Relaxed structures: PbBi2Te4 on PtO2

In the stack, the two sheets are strained by up to about 3% to share a cell.

The stack (Bi18O38Pb9Pt19Te36), relaxed in r2SCAN+rVV10:
120
Lattice="13.4381 0 0 -6.7191 11.6378 0 0 0 30.3184" pbc="T T F"
O 3.53 0.408 6.977
O 8.842 1.021 6.979
O 0.712 1.637 6.976
O 6.015 2.249 6.975
O 11.319 2.857 6.977
O 3.183 3.467 6.979
O 8.487 4.084 6.976
O 0.349 4.697 6.974
O 5.656 5.306 6.975
O -2.473 5.919 6.975
O 2.83 6.535 6.974
O 8.131 7.149 6.977
O -0.001 7.759 6.978
O 5.305 8.373 6.979
O -2.827 8.989 6.975
O 2.478 9.595 6.974
O -5.656 10.202 6.976
O -0.354 10.818 6.974
O 4.946 11.435 6.975
Pt 0 -0.001 7.94
Pt 5.303 0.613 7.943
Pt 7.781 2.451 7.95
Pt -0.351 3.064 7.949
Pt 4.951 3.674 7.949
Pt 10.257 4.286 7.947
Pt 2.12 4.9 7.945
Pt 7.425 5.513 7.946
Pt -0.708 6.125 7.95
Pt 4.597 6.738 7.948
Pt -3.535 7.352 7.943
Pt 1.769 7.963 7.947
Pt 1.415 11.023 7.946
Pt 10.609 1.225 7.952
Pt 2.475 1.837 7.955
Pt 7.072 8.575 7.954
Pt -1.061 9.189 7.951
Pt 4.243 9.802 7.95
Pt -3.891 10.412 7.95
O 1.762 0.2 8.923
O 7.071 0.812 8.914
O 12.385 1.427 8.916
O 4.248 2.04 8.924
O 9.548 2.656 8.926
O 1.415 3.27 8.926
O 6.72 3.88 8.924
O -1.416 4.49 8.923
O 3.884 5.103 8.918
O 9.194 5.721 8.911
O 1.064 6.332 8.92
O 6.364 6.94 8.925
O -1.77 7.552 8.923
O 3.539 8.165 8.922
O -4.594 8.776 8.925
O 0.707 9.392 8.924
O 6.01 10.01 8.921
O -2.122 10.623 8.921
O 3.181 11.231 8.926
Te 2.55 1.468 12.004
Te 7.028 1.477 12.02
Te 11.495 1.463 12.014
Te 0.305 5.334 12.005
Te 4.802 5.345 12.012
Te 9.271 5.333 12.026
Te -1.929 9.22 12.004
Te 2.547 9.226 12.001
Te 7.036 9.216 12.006
Bi 0.311 0.171 13.664
Bi 4.789 0.169 13.665
Bi 9.27 0.17 13.669
Bi 2.55 4.048 13.664
Bi 7.029 4.048 13.675
Bi -1.929 4.051 13.672
Bi -4.171 7.93 13.668
Bi 0.309 7.929 13.663
Bi 4.79 7.928 13.665
Te 0.313 2.755 15.698
Te 4.788 2.757 15.7
Te 9.268 2.755 15.704
Te -1.927 6.634 15.701
Te 2.551 6.637 15.698
Te 7.029 6.639 15.702
Te -4.17 10.515 15.696
Te 0.307 10.513 15.699
Te 4.789 10.516 15.698
Pb 2.55 1.464 17.653
Pb 7.03 1.464 17.652
Pb 11.507 1.463 17.653
Pb 0.31 5.343 17.653
Pb 4.789 5.343 17.652
Pb 9.269 5.342 17.652
Pb -1.928 9.221 17.653
Pb 2.55 9.221 17.653
Pb 7.029 9.22 17.653
Te 0.311 0.17 19.605
Te 4.789 0.169 19.605
Te 9.269 0.17 19.605
Te -1.929 4.049 19.605
Te 2.55 4.049 19.605
Te 7.029 4.049 19.605
Te -4.17 7.929 19.605
Te 0.31 7.929 19.604
Te 4.789 7.929 19.605
Bi 0.31 2.755 21.638
Bi 4.789 2.756 21.638
Bi 9.269 2.756 21.638
Bi -1.93 6.635 21.639
Bi 2.55 6.635 21.639
Bi 7.03 6.636 21.638
Bi -4.17 10.515 21.638
Bi 0.31 10.515 21.638
Bi 4.79 10.515 21.638
Te 2.55 1.463 23.296
Te 7.03 1.463 23.295
Te 11.509 1.463 23.295
Te 0.31 5.343 23.295
Te 4.79 5.342 23.295
Te 9.268 5.342 23.295
Te -1.929 9.221 23.295
Te 2.55 9.222 23.295
Te 7.028 9.222 23.296
